Relaxed surfaces of Mo2VSi (P42/mmc)

Miller indices refer to the conventional cell with roughly a = 4.8 Å, c = 4.8 Å. A slab's termination, or an adsorbate's site, needn't be the most stable one. Unless it was free, the lattice is the bulk crystal's, which may come from another functional.

A (110) slab (12 Mo, 6 Si and 6 V atoms), relaxed in RPBE with the first 8 atoms held:
24
Lattice="4.7917 0 0 0 6.9378 0 0 0 24.1238" pbc="T T F"
Si 0 1.734 10.759
Si 2.396 5.203 10.759
Mo 2.396 2.597 11.622
Mo 0 4.34 11.622
V 1.198 0 12.493
V 3.594 0 12.493
Mo 0 2.597 13.365
Mo 2.396 4.34 13.365
Si 2.396 1.737 7.55
Si 0 5.201 7.55
Mo 0 0.934 8.074
Mo 2.396 6.003 8.074
V 1.198 3.469 9.074
V 3.594 3.469 9.074
Mo 2.396 0.78 9.92
Mo 0 6.158 9.92
Si 2.396 1.702 14.171
Si 0 5.236 14.171
Mo 0 0.836 15.241
Mo 2.396 6.102 15.241
V 1.198 3.469 15.757
V 3.594 3.469 15.757
Mo 2.396 1.123 16.692
Mo 0 5.815 16.692

A (110) slab with N added as an adsorbate (24 Mo, 1 N, 12 Si and 12 V atoms), relaxed in RPBE with the first 32 atoms held:
49
Lattice="4.7917 6.9378 0 -4.7917 6.9378 0 0 0 24.1238" pbc="T T F"
Si 0 5.201 6.3
Si -2.396 8.674 6.3
Si 2.396 8.674 6.3
Si 0 12.139 6.3
Mo 0 0.934 6.824
Mo -2.396 6.003 6.824
Mo 2.396 6.003 6.824
Mo 0 7.872 6.824
V -1.198 3.469 7.824
V 1.198 3.469 7.824
V -1.198 10.407 7.824
V 1.198 10.407 7.824
Mo 0 6.158 8.67
Mo -2.396 7.717 8.67
Mo 2.396 7.717 8.67
Mo 0 13.096 8.67
Si 0 1.734 9.509
Si -2.396 5.203 9.509
Si 2.396 5.203 9.509
Si 0 8.672 9.509
Mo 0 4.34 10.372
Mo -2.396 9.535 10.372
Mo 2.396 9.535 10.372
Mo 0 11.278 10.372
V -3.594 6.938 11.243
V -1.198 6.938 11.243
V 1.198 6.938 11.243
V 3.594 6.938 11.243
Mo 0 2.597 12.115
Mo -2.396 4.34 12.115
Mo 2.396 4.34 12.115
Mo 0 9.535 12.115
Si 0 5.257 12.9
Si -2.382 8.641 12.912
Si 2.383 8.641 12.912
Si 0 12.174 12.946
Mo 0.001 0.907 13.956
Mo -2.408 6.1 13.992
Mo 2.408 6.1 13.99
Mo 0 7.758 13.963
V -1.159 3.482 14.496
V 1.16 3.481 14.496
V -1.226 10.352 14.607
V 1.228 10.352 14.606
Mo 0.004 5.763 15.419
Mo -2.559 8.064 15.429
Mo 2.56 8.063 15.428
Mo -0.001 12.735 15.471
N 0.002 10.922 15.987

A (110) slab with N added as an adsorbate (24 Mo, 1 N, 12 Si and 12 V atoms), relaxed in RPBE with the first 32 atoms held:
49
Lattice="4.7917 6.9378 0 -4.7917 6.9378 0 0 0 24.1238" pbc="T T F"
Si 0 5.201 6.3
Si -2.396 8.674 6.3
Si 2.396 8.674 6.3
Si 0 12.139 6.3
Mo 0 0.934 6.824
Mo -2.396 6.003 6.824
Mo 2.396 6.003 6.824
Mo 0 7.872 6.824
V -1.198 3.469 7.824
V 1.198 3.469 7.824
V -1.198 10.407 7.824
V 1.198 10.407 7.824
Mo 0 6.158 8.67
Mo -2.396 7.717 8.67
Mo 2.396 7.717 8.67
Mo 0 13.096 8.67
Si 0 1.734 9.509
Si -2.396 5.203 9.509
Si 2.396 5.203 9.509
Si 0 8.672 9.509
Mo 0 4.34 10.372
Mo -2.396 9.535 10.372
Mo 2.396 9.535 10.372
Mo 0 11.278 10.372
V -3.594 6.938 11.243
V -1.198 6.938 11.243
V 1.198 6.938 11.243
V 3.594 6.938 11.243
Mo 0 2.597 12.115
Mo -2.396 4.34 12.115
Mo 2.396 4.34 12.115
Mo 0 9.535 12.115
Si 0.004 5.258 12.92
Si -2.38 8.623 12.91
Si 2.386 8.639 12.902
Si -0.014 12.166 12.925
Mo 0.004 0.83 13.994
Mo -2.389 6.098 13.993
Mo 2.432 6.154 14.033
Mo 0.002 7.773 14.028
V 1.153 3.382 14.487
V -1.255 3.519 14.516
V 1.135 10.386 14.504
V -1.32 10.48 14.593
Mo -2.235 8.035 15.433
Mo 2.649 8.264 15.425
Mo 0.28 12.707 15.446
N 2.089 4.766 15.52
Mo 0.17 5.631 15.464
